Relaxed structures: amorphous Ni76Mo24

A learned potential made each cell by melting and quenching, and DFT then relaxed it at 0 K.

A cell of the glass, with its volume free (24 Mo and 76 Ni atoms), relaxed in r2SCAN:
100
Lattice="10.5649 0 0 0 10.5649 0 0 0 10.5649" pbc="T T T"
Ni 6.049 7.25 0.283
Ni 3.857 8.204 0.302
Ni 8.212 10.195 0.296
Mo 1.289 2.127 0.355
Ni 9.96 4.069 0.698
Ni 7.538 5.436 0.736
Ni 3.519 3.753 0.836
Ni 0.244 6.644 0.947
Mo 8.45 7.793 0.984
Mo 7.767 3.09 1.244
Ni 10.447 9.258 1.217
Ni 2.825 6.189 1.321
Ni 5.447 2.614 1.706
Mo 5.192 5.242 1.669
Ni 3.958 10.142 1.713
Mo 9.625 1.119 1.778
Ni 1.529 0.25 1.859
Ni 6.82 0.685 1.951
Ni 6.379 8.955 2.008
Mo 1.992 8.383 2.145
Mo 1.46 4.035 2.181
Ni 3.093 1.896 2.309
Ni 4.541 7.53 2.527
Ni 6.939 6.711 2.674
Ni 8.568 9.621 2.729
Mo 9.152 5.534 2.758
Ni 10.07 7.798 3.006
Ni 9.733 3.203 3.058
Ni 1.126 6.227 3.229
Ni 4.283 3.597 3.5
Ni 6.643 4.464 3.509
Ni 5.077 1.299 3.598
Ni 1.017 1.764 3.601
Ni 7.434 2.281 3.632
Ni 3.314 5.646 3.559
Ni 0.272 9.935 3.683
Ni 4.899 9.562 3.843
Mo 2.711 10.455 4.025
Ni 9.316 1.032 4.251
Ni 7.087 10.532 4.262
Ni 3.161 8.025 4.405
Ni 6.607 8.227 4.472
Mo 1.509 3.921 4.69
Mo 5.262 6.22 4.782
Ni 7.72 6.187 4.913
Ni 10.165 6.299 5.025
Mo 8.898 8.399 5.013
Mo 8.692 4.064 5.101
Ni 3.274 1.947 5.168
Mo 5.7 2.98 5.477
Ni 1.042 8.67 5.511
Mo 2.062 6.339 5.649
Ni 10.342 2.472 5.73
Ni 5.302 0.421 5.825
Ni 1.155 0.61 5.793
Ni 3.655 4.33 5.802
Mo 7.667 1.448 6.188
Ni 4.885 8.561 6.179
Ni 9.599 10.275 6.213
Ni 7.165 9.568 6.546
Ni 3.117 10.258 6.563
Ni 0.248 4.672 6.717
Ni 6.763 4.768 6.695
Ni 6.834 7.236 6.948
Ni 1.893 2.819 6.991
Ni 8.859 5.922 7.118
Ni 4.54 6.263 7.054
Ni 2.799 8.003 7.349
Ni 8.813 3.333 7.417
Ni 0.474 7.15 7.398
Ni 9.031 8.369 7.542
Mo 4.169 1.773 7.603
Ni 10.355 1.362 7.795
Ni 4.765 4.097 7.923
Mo 2.391 5.326 7.938
Mo 0.913 9.591 7.869
Ni 6.666 2.573 8.148
Ni 5.824 0.143 8.254
Mo 8.33 0.26 8.442
Ni 2.003 1.069 8.706
Mo 5.082 8.006 8.654
Ni 6.279 5.707 8.839
Mo 0.331 3.429 8.876
Ni 3.646 9.855 8.879
Ni 7.305 8.73 9.129
Ni 2.956 3.223 9.197
Ni 10.362 5.749 9.161
Ni 8.192 4.255 9.411
Ni 8.274 6.69 9.363
Mo 1.913 7.29 9.648
Ni 10.188 8.278 9.647
Ni 4.109 5.81 9.83
Ni 10.482 0.166 9.917
Ni 9.111 2.07 9.964
Ni 6.66 1.493 10.243
Ni 5.684 3.773 10.18
Ni 1.622 4.862 10.389
Ni 1.986 9.723 10.444
Mo 4.14 1.326 10.485
Ni 5.636 9.827 10.504

A cell of the glass, with its volume free (24 Mo and 76 Ni atoms), relaxed in r2SCAN:
100
Lattice="10.5568 0 0 0 10.5568 0 0 0 10.5568" pbc="T T T"
Ni 8.853 0.773 0.026
Ni 3.47 3.656 0.079
Ni 9.919 2.939 0.286
Ni 8.629 7.13 0.468
Ni 7.549 4.848 0.645
Ni 1.117 4.483 0.659
Mo 10.168 9.236 0.739
Ni 0.428 6.786 0.807
Ni 1.923 2.132 0.929
Ni 6.57 8.77 0.913
Ni 6.468 0.548 1.029
Ni 6.077 2.949 1.285
Ni 2.708 6.02 1.273
Mo 5.041 5.068 1.654
Ni 2.006 10.392 1.734
Ni 10.462 1.016 1.759
Ni 4.727 7.368 1.926
Mo 4.089 1.69 2.008
Mo 9.471 5.123 1.983
Ni 4.263 9.703 1.955
Mo 8.357 2.29 2.087
Ni 8.412 10.134 2.263
Ni 0.502 3.233 2.484
Ni 2.876 3.864 2.485
Mo 2.039 8.011 2.488
Mo 7.279 7.091 2.556
Ni 9.782 7.545 2.701
Ni 7.287 4.423 3.088
Ni 0.99 5.743 3.072
Ni 6.295 9.522 3.139
Ni 6.319 1.446 3.203
Ni 0.162 9.714 3.213
Ni 5.14 3.597 3.569
Ni 3.352 5.986 3.639
Mo 1.268 1.38 3.853
Ni 9.318 0.997 4.036
Ni 9.477 3.732 4.05
Ni 4.233 8.281 4.04
Ni 4.479 0.214 4.122
Ni 5.674 5.984 4.057
Ni 2.378 9.797 4.114
Ni 3.338 2.289 4.294
Ni 1.652 3.974 4.568
Mo 8.431 6.207 4.606
Mo 8.826 9.083 4.673
Ni 7.632 2.563 4.776
Mo 0.584 7.816 4.858
Ni 6.553 8.084 4.91
Ni 0.052 5.495 5.24
Mo 6.823 0.204 5.303
Ni 5.311 2.138 5.525
Ni 4.061 4.395 5.605
Ni 0.027 2.344 5.708
Ni 0.509 10.261 5.657
Mo 6.512 4.449 5.833
Ni 2.341 6.01 5.845
Mo 4.558 6.9 6.041
Ni 2.658 8.521 6.074
Ni 4.921 9.378 6.128
Ni 3.113 0.502 6.157
Ni 2.478 2.77 6.427
Ni 8.91 3.946 6.363
Ni 8.947 0.625 6.473
Ni 7.116 6.716 6.638
Ni 9.549 8.473 6.93
Ni 7.286 2.393 7.115
Ni 9.355 6.065 7.217
Ni 7.303 9.313 7.205
Mo 0.707 4.333 7.251
Ni 0.878 6.979 7.281
Ni 5.397 0.747 7.441
Ni 0.994 1.16 7.547
Ni 5.122 3.256 7.64
Ni 5.369 5.644 7.933
Ni 1.259 9.236 7.942
Mo 3.137 4.583 8.123
Ni 3.119 7.286 8.094
Ni 5.547 7.988 8.157
Mo 3.613 9.765 8.242
Ni 7.527 4.657 8.309
Mo 9.488 2.38 8.361
Ni 9.778 10.28 8.511
Ni 7.574 0.697 8.622
Mo 3.172 1.82 8.586
Ni 7.965 7.155 8.685
Ni 10.236 7.763 9.236
Ni 1.197 3.119 9.303
Ni 1.504 5.956 9.38
Ni 5.852 9.962 9.478
Mo 9.689 5.186 9.617
Mo 5.467 1.788 9.697
Ni 5.595 4.249 9.826
Ni 8.123 9.181 9.754
Ni 7.669 2.852 9.936
Mo 1.064 0.406 9.957
Ni 3.954 6.067 9.964
Mo 6.264 6.678 10.227
Mo 2.045 8.39 10.348
Ni 4.407 8.406 10.352
Ni 3.605 0.204 10.54

A cell of the glass, with its volume free (24 Mo and 76 Ni atoms), relaxed in r2SCAN:
100
Lattice="10.5538 0 0 0 10.5538 0 0 0 10.5538" pbc="T T T"
Ni 9.634 2.432 0.085
Ni 0.035 4.564 0.13
Ni 7.324 2.9 0.162
Mo 2.756 8.618 0.177
Ni 8.317 0.397 0.259
Ni 1.405 6.622 0.297
Mo 6.35 9.094 0.437
Ni 2.046 0.447 0.693
Mo 3.825 5.554 0.791
Ni 3.613 2.353 0.947
Mo 8.19 5.139 0.93
Mo 0.108 9.084 0.98
Ni 4.343 10.481 1.048
Ni 1.285 2.747 1.126
Ni 6.169 6.425 1.312
Ni 8.213 7.804 1.291
Ni 5.553 3.977 1.522
Ni 4.346 7.984 1.781
Mo 6.02 1.522 1.887
Ni 1.527 5.011 2.007
Ni 9.772 3.661 2.189
Ni 10.049 6.208 2.176
Mo 0.183 0.794 2.308
Ni 8.483 1.7 2.26
Ni 7.614 10.042 2.401
Ni 1.344 7.559 2.542
Ni 2.711 9.531 2.616
Ni 3.415 3.905 2.818
Ni 7.491 3.787 2.882
Ni 6.345 8.141 2.914
Mo 3.048 1.403 3.089
Ni 3.243 6.335 3.137
Ni 9.406 8.547 3.129
Mo 7.899 6.396 3.394
Ni 5.035 10.259 3.392
Ni 1.095 3.1 3.454
Mo 5.412 5.481 3.573
Ni 5.42 2.997 3.831
Ni 0.746 9.498 3.997
Ni 6.933 1.008 4.138
Ni 9.224 0.162 4.327
Ni 9.622 4.802 4.304
Ni 4.412 8.117 4.267
Ni 10.518 7.026 4.511
Mo 8.954 2.529 4.596
Mo 1.588 5.294 4.627
Ni 7.438 9.042 4.671
Ni 1.019 1.117 4.81
Ni 2.185 7.878 4.779
Ni 3.029 10.169 4.949
Ni 7.269 4.58 5.129
Mo 2.908 3.071 5.223
Ni 6.206 6.99 5.373
Mo 4.751 1.364 5.467
Ni 8.507 6.535 5.738
Ni 9.56 8.757 5.723
Ni 0.437 3.256 5.794
Mo 3.761 6.184 5.9
Ni 6.917 2.352 6.075
Ni 5.155 4.14 6.09
Mo 5.442 9.498 6.124
Ni 7.692 0.124 6.414
Ni 10.318 5.319 6.611
Mo 1.047 9.827 6.587
Ni 9.882 1.337 6.693
Ni 1.163 7.193 6.796
Ni 8.662 3.649 6.922
Ni 3.195 8.541 6.896
Ni 7.459 8.262 7.028
Ni 1.7 1.723 7.124
Ni 3.548 0.3 7.224
Mo 2.24 4.561 7.318
Mo 6.894 5.628 7.424
Ni 5.249 7.426 7.649
Ni 5.77 1.006 7.742
Ni 3.923 2.708 7.693
Ni 9.414 9.835 7.818
Mo 9.386 7.22 7.93
Ni 6.506 3.369 8.215
Mo 0.061 3.242 8.375
Ni 4.498 5.105 8.355
Mo 8.168 1.609 8.522
Mo 2.826 6.922 8.698
Ni 7.041 9.787 8.7
Ni 0.606 5.764 8.769
Ni 4.638 9.407 8.902
Ni 2.175 10.153 8.882
Ni 0.672 8.36 9.018
Ni 8.674 4.806 9.054
Ni 3.928 1.043 9.471
Ni 1.915 2.118 9.479
Ni 7.331 7.151 9.497
Mo 0.031 0.398 9.651
Ni 4.854 3.216 9.854
Ni 2.416 4.391 9.87
Ni 6.277 5.056 9.933
Ni 8.892 8.892 9.851
Ni 4.935 7.237 9.997
Ni 6.101 0.91 10.1
Ni 9.662 6.747 10.34

A cell of the glass, with its volume free (24 Mo and 76 Ni atoms), relaxed in r2SCAN:
100
Lattice="10.5582 0 0 0 10.5582 0 0 0 10.5582" pbc="T T T"
Ni 3.777 9.826 0.325
Mo 5.74 6.351 0.388
Ni 3.587 7.492 0.541
Ni 6.67 2.098 0.69
Ni 1.464 8.967 0.786
Ni 1.828 3.953 0.944
Ni 7.364 8.226 0.903
Mo 2.473 1.356 1.017
Mo 8.579 5.963 1.031
Ni 0.107 2.411 1.121
Ni 8.579 3.4 1.45
Mo 4.242 3.323 1.59
Ni 6.476 4.438 1.648
Ni 0.134 7.096 1.621
Ni 8.9 0.97 1.658
Ni 4.965 0.778 1.768
Ni 2.178 6.122 1.887
Ni 9.384 9.079 1.912
Mo 5.217 8.671 2.067
Ni 0.004 4.72 2.246
Ni 0.57 0.237 2.279
Ni 7.165 10.251 2.25
Ni 4.526 5.872 2.454
Ni 2.981 10.144 2.679
Ni 6.804 6.598 2.774
Ni 1.311 2.36 3.049
Mo 6.762 2.321 3.088
Ni 3.183 7.769 3.174
Ni 9.167 6.774 3.346
Ni 8.315 4.561 3.436
Mo 0.857 8.614 3.414
Ni 9.437 2.185 3.55
Mo 2.661 4.325 3.486
Mo 3.882 1.952 3.724
Ni 5.437 10.423 3.829
Mo 7.644 8.625 4.023
Mo 5.783 4.464 4.143
Ni 0.917 6.215 4.089
Ni 9.638 10.221 4.062
Ni 0.058 3.999 4.503
Ni 7.644 0.69 4.56
Ni 5.403 7.804 4.57
Mo 1.513 0.278 4.682
Ni 3.653 6.113 4.828
Ni 3.614 9.458 4.915
Ni 7.519 6.235 5.103
Ni 1.859 2.616 5.261
Ni 9.64 7.796 5.345
Ni 5.775 2.001 5.408
Ni 2.038 7.805 5.422
Mo 8.237 3.38 5.547
Ni 4.029 3.669 5.714
Ni 9.764 1.323 5.788
Ni 3.541 1.003 6.105
Mo 5.836 10.079 6.129
Mo 1.956 5.113 6.229
Mo 9.822 5.584 6.231
Ni 8.395 9.695 6.232
Ni 5.418 5.79 6.27
Ni 0.187 9.522 6.279
Ni 0.203 3.293 6.826
Ni 7.562 1.33 6.856
Mo 6.74 7.808 6.949
Ni 4.247 7.976 6.895
Ni 2.496 9.616 7.049
Ni 1.08 0.94 7.168
Mo 6.257 3.617 7.248
Ni 7.733 5.521 7.413
Ni 2.42 2.783 7.473
Mo 1.052 7.266 7.506
Ni 9.19 8.066 7.801
Ni 4.59 2.07 7.889
Ni 8.796 3.287 8.035
Ni 3.955 4.414 7.96
Ni 9.42 0.634 8.211
Ni 3.223 6.474 8.379
Ni 7.235 9.732 8.388
Mo 4.662 10.229 8.35
Ni 1.396 4.689 8.636
Ni 5.664 5.852 8.615
Mo 0.554 9.437 8.744
Ni 9.72 5.93 8.762
Ni 6.749 1.635 8.945
Ni 2.792 8.612 9.15
Ni 2.422 0.577 9.178
Mo 0.569 2.377 9.162
Ni 7.607 7.087 9.342
Ni 5.368 8.149 9.291
Ni 2.975 3.006 9.695
Ni 5.394 3.705 9.826
Mo 7.66 4.452 9.806
Ni 4.612 1.428 10.142
Ni 8.846 2.039 10.088
Mo 1.286 6.607 10.136
Ni 9.669 8.021 10.222
Ni 8.475 10.105 10.337
Ni 10.244 4.352 10.368
Ni 3.54 5.226 10.393
Ni 0.127 0.346 10.516
Ni 6.145 10.179 10.522

A cell of the glass, with its volume free (24 Mo and 76 Ni atoms), relaxed in r2SCAN:
100
Lattice="10.5674 0 0 0 10.5674 0 0 0 10.5674" pbc="T T T"
Ni 6.59 1.657 0.177
Ni 8.423 5.257 0.268
Ni 9.001 2.948 0.622
Ni 7.317 8.928 0.799
Ni 5.131 10.292 0.786
Ni 0.876 3.053 0.865
Ni 0.466 9.521 0.895
Mo 9.313 7.47 0.952
Mo 3.011 8.793 0.996
Mo 8.588 0.385 1.101
Ni 3.363 3.412 1.118
Mo 6.099 4.117 1.239
Ni 4.235 6.096 1.154
Ni 6.688 6.565 1.243
Ni 1.928 5.332 1.412
Mo 2.542 1.123 1.756
Ni 10.196 5.095 1.866
Ni 5.027 1.88 2.007
Mo 0.868 7.465 2.32
Ni 7.542 2.249 2.418
Mo 5.175 8.335 2.391
Mo 0.01 1.076 2.465
Ni 6.672 10.431 2.528
Mo 7.926 5.12 2.993
Ni 7.669 8.003 2.98
Ni 9.749 9.26 2.956
Ni 1.526 3.193 3.061
Mo 3.595 4.75 3.144
Ni 1.748 9.635 3.063
Ni 3.159 7.159 3.233
Ni 4.084 10.448 3.246
Ni 5.561 6.145 3.476
Ni 5.879 3.563 3.587
Ni 1.316 5.583 3.813
Mo 9.583 6.785 4.05
Ni 8.495 0.519 4.062
Ni 10.045 4.171 4.052
Ni 6.061 1.202 4.216
Mo 3.775 2.478 4.189
Ni 1.935 0.965 4.385
Ni 10.447 2 4.65
Ni 8.071 2.835 4.707
Ni 1.179 8.016 4.696
Mo 6.12 9.228 4.713
Ni 7.289 6.9 5.029
Ni 3.596 8.764 4.963
Ni 8.628 8.921 5.144
Ni 0.011 10.186 5.111
Ni 1.934 3.849 5.352
Ni 6.519 4.731 5.422
Ni 4.28 4.617 5.55
Ni 8.678 5.089 5.729
Mo 4.01 0.619 5.769
Mo 2.683 6.367 5.755
Ni 5.074 7.046 5.912
Ni 5.624 2.566 5.995
Ni 0.344 5.807 6.093
Mo 7.129 0.448 6.393
Ni 10.194 3.499 6.39
Ni 1.91 9.97 6.392
Ni 9.439 1.215 6.599
Ni 1.398 1.819 6.637
Ni 8.98 7.154 6.799
Ni 0.442 8.172 6.858
Ni 7.066 8.435 6.961
Mo 7.856 3.088 7.143
Ni 5.025 9.593 7.121
Mo 3.448 3.047 7.329
Ni 3.145 8.152 7.344
Ni 6.937 6.011 7.4
Ni 9.097 9.563 7.462
Ni 5.629 4.148 7.694
Ni 1.351 4.199 7.731
Ni 3.847 5.639 7.772
Ni 3.037 0.694 8.057
Ni 0.373 0.394 8.24
Ni 9.146 5.125 8.177
Ni 1.571 6.461 8.166
Mo 5.608 1.43 8.302
Ni 5.324 7.563 8.257
Ni 10.009 2.847 8.692
Ni 8.297 1.132 8.925
Mo 1.422 8.888 8.94
Ni 10.015 7.26 8.956
Mo 6.668 9.779 9.104
Ni 1.899 2.505 9.313
Ni 4.006 9.589 9.34
Mo 7.305 3.638 9.448
Mo 7.646 7.248 9.397
Ni 3.359 7.18 9.618
Ni 5.644 5.672 9.727
Ni 4.762 3.457 9.756
Ni 2.723 4.866 9.753
Ni 9.23 9.462 9.788
Mo 0.22 4.845 9.948
Ni 2.002 0.258 10.161
Ni 3.966 1.411 10.247
Ni 10.436 1.163 10.362
Ni 1.149 7.112 10.548
Ni 5.324 8.026 10.532
